Relaxed surfaces of ZrN2Be (P3m1)

Miller indices refer to the conventional cell with roughly a = 3.1 Å, c = 4.8 Å. A slab's termination, or an adsorbate's site, needn't be the most stable one. Unless it was free, the lattice is the bulk crystal's, which may come from another functional.

A (01-11) slab (12 Be, 24 N and 12 Zr atoms), relaxed in r2SCAN with the first 22 atoms held:
48
Lattice="5.8108 0 0 1.7384 6.1143 0 0 0 29.3736" pbc="T T F"
Be 5.8 0.003 12.291
Be 6.669 3.06 12.291
N 1.526 1.218 12.697
N 2.395 4.275 12.697
Zr 3.564 2.291 12.808
Zr 4.433 5.348 12.808
N 4.433 0.392 13.095
N 5.302 3.449 13.095
Be 1.727 1.161 14.687
Be 2.597 4.218 14.687
N 3.264 2.376 15.092
N 4.134 5.433 15.092
Zr 4.433 0.392 15.203
Zr 5.303 3.449 15.203
N 6.171 1.55 15.491
N 7.041 4.607 15.491
Be 3.466 2.319 17.082
Be 4.335 5.376 17.082
N 4.134 0.477 17.488
N 5.003 3.534 17.488
Zr 6.172 1.549 17.599
Zr 7.041 4.607 17.599
Zr 0.995 2.977 7.977
Be 4.26 3.718 8.088
N 1.588 1.038 8.246
N 4.826 2.113 8.24
N 5.621 4.736 8.218
Zr 5.465 0.118 8.309
N 2.681 4.201 8.302
Be 5.635 4.568 9.902
Be 5.046 2.076 10.007
Zr 1.972 1.057 10.224
N 5.707 0.128 10.396
N 6.49 3.085 10.373
Zr 2.636 4.195 10.405
N 3.596 2.341 10.753
N 4.447 5.27 10.751
N 2.102 2.696 18.011
N 3.038 5.755 18.035
Be 5.093 3.86 19.275
Be 4.294 0.208 19.47
N 6.596 4.679 19.738
N 5.773 1.453 19.943
Zr 1.893 2.79 20.047
Zr 3.074 5.789 20.048
N 3.022 0.947 20.343
N 3.799 3.694 20.308
Be 4.297 2.077 20.465

A (11-20) slab (7 Be, 14 N and 7 Zr atoms), relaxed in r2SCAN:
28
Lattice="4.8646 0 0 0 5.505 0 0 0 24.535" pbc="T T F"
N 1.297 3.941 7.401
Zr 0.065 0.12 7.528
Be 2.794 3.456 7.823
N 3.537 1.947 7.859
Zr 0.298 2.883 8.841
N 3.768 4.622 8.84
N 1.12 0.906 9.056
Be 2.77 1.174 9.158
Zr 0.025 5.462 10.644
N 1.125 3.632 10.692
N 3.426 1.732 10.793
Be 2.678 3.326 11.014
N 1.051 0.801 12.267
Be 2.687 0.969 12.267
Zr 0.092 2.684 12.267
N 3.51 4.344 12.267
Be 2.678 3.326 13.521
N 3.426 1.732 13.742
N 1.125 3.632 13.843
Zr 0.025 5.462 13.891
Be 2.77 1.174 15.377
N 1.12 0.906 15.479
Zr 0.298 2.883 15.694
N 3.768 4.622 15.695
N 3.537 1.947 16.676
Be 2.794 3.456 16.712
Zr 0.065 0.12 17.007
N 1.297 3.941 17.134

A (01-11) slab (6 Be, 12 N and 6 Zr atoms), relaxed in r2SCAN with the first 8 atoms held:
24
Lattice="3.1783 0 0 -1.5892 5.5893 0 0 0 27.7821" pbc="T T F"
Be 1.589 5.578 12.291
N 1.589 1.135 12.697
Zr 0 2.802 12.808
N 1.589 4.157 13.095
Be 1.589 1.344 14.687
N 0 2.49 15.092
Zr 1.589 4.157 15.203
N 0 5.512 15.491
Be 1.589 2.983 7.958
N 0 3.974 8.026
N 1.589 1.394 8.146
Zr 1.589 5.579 8.114
Be 0 4.179 9.861
N 1.589 5.331 10.203
Zr 1.589 1.42 10.47
N 0 2.747 10.61
Be 0 2.63 17.081
N 1.589 3.757 17.303
Zr 0 5.369 17.744
N 0 1.225 17.962
N 0 5.197 19.954
Zr 0 1.442 20.059
Be 1.589 4.23 20.172
N 1.589 2.652 20.467

A (01-12) slab (7 Be, 14 N and 7 Zr atoms), relaxed in r2SCAN with the first 12 atoms held:
28
Lattice="3.1783 0 0 0 7.3464 0 0 0 26.5446" pbc="T T F"
N 1.589 5.569 11.145
Zr 0 4.194 11.315
Be 0 1.366 11.744
N 1.589 2.582 11.754
N 0 0.285 12.968
Zr 1.589 6.257 13.138
Be 1.589 3.429 13.567
N 0 4.645 13.577
N 1.589 2.348 14.791
Zr 0 0.973 14.961
Be 0 5.492 15.39
N 1.589 6.707 15.399
N 1.589 1.322 7.493
Zr 0 0.056 7.761
N 1.589 5.829 8.272
Be 0 4.925 8.488
N 0 3.556 9.293
Zr 1.589 2.184 9.356
N 0 0.543 9.865
Be 1.589 6.667 9.919
Zr 1.589 3.188 16.739
N 0 4.542 16.704
N 0 1.533 17.414
Be 1.589 0.534 17.721
Zr 0 5.301 18.671
N 1.589 6.555 18.65
Be 0 2.57 18.8
N 1.589 3.404 18.955

A (11-21) slab (14 Be, 28 N and 14 Zr atoms), relaxed in r2SCAN with the first 20 atoms held:
56
Lattice="5.8108 0 0 0.5955 9.6965 0 0 0 25.5742" pbc="T T F"
Zr 1.552 3.96 10.955
Zr 4.755 8.808 10.955
N 3.29 2.811 11.277
N 0.682 7.66 11.277
Be 4.657 3.547 11.784
Be 2.049 8.395 11.784
N 0.383 2.29 12.032
N 3.586 7.138 12.032
Zr 2.421 1.302 12.465
Zr 5.624 6.151 12.465
N 4.159 0.153 12.788
N 1.551 5.002 12.788
Be 5.526 0.889 13.295
Be 2.918 5.737 13.295
N 4.455 4.48 13.542
N 1.848 9.328 13.542
Zr 0.683 3.493 13.976
Zr 3.886 8.341 13.976
N 2.421 2.344 14.298
N 5.624 7.192 14.298
N 3.132 0.155 7.69
Zr 2.509 4.361 7.979
N 1.528 7.884 7.985
Zr 5.62 9.18 8.002
Be 3.063 8.436 8.244
N 4.067 3.291 8.262
N 1.216 3.088 8.886
Be 5.39 3.707 9.114
N 4.555 7.563 9.053
Zr 3.045 1.566 9.203
Zr 0.786 6.714 9.459
N 5.022 0.621 9.704
N 2.509 5.457 9.656
Be 3.949 6.112 10.11
N 5.33 4.945 10.415
Be 0.483 1.105 10.646
N 1.995 0.151 10.652
Be 1.032 8.243 14.638
Be 3.744 3.296 14.664
N 5.385 1.808 14.931
N 2.828 6.591 15.056
Zr 1.483 0.906 15.669
Zr 4.902 5.758 15.719
N 0.803 4.591 15.813
Be 2.335 5.025 15.79
N 3.936 9.253 15.947
Be 4.435 0.927 16.063
N 3.62 4.092 16.242
N 1.017 8.813 16.253
Be 5.327 8.367 16.691
Zr 2.804 7.735 16.817
Be 3.058 2.719 17.091
Zr 5.666 3.061 17.169
N 1.574 2.094 17.277
N 4.661 7.019 17.326
N 4.29 1.723 17.431
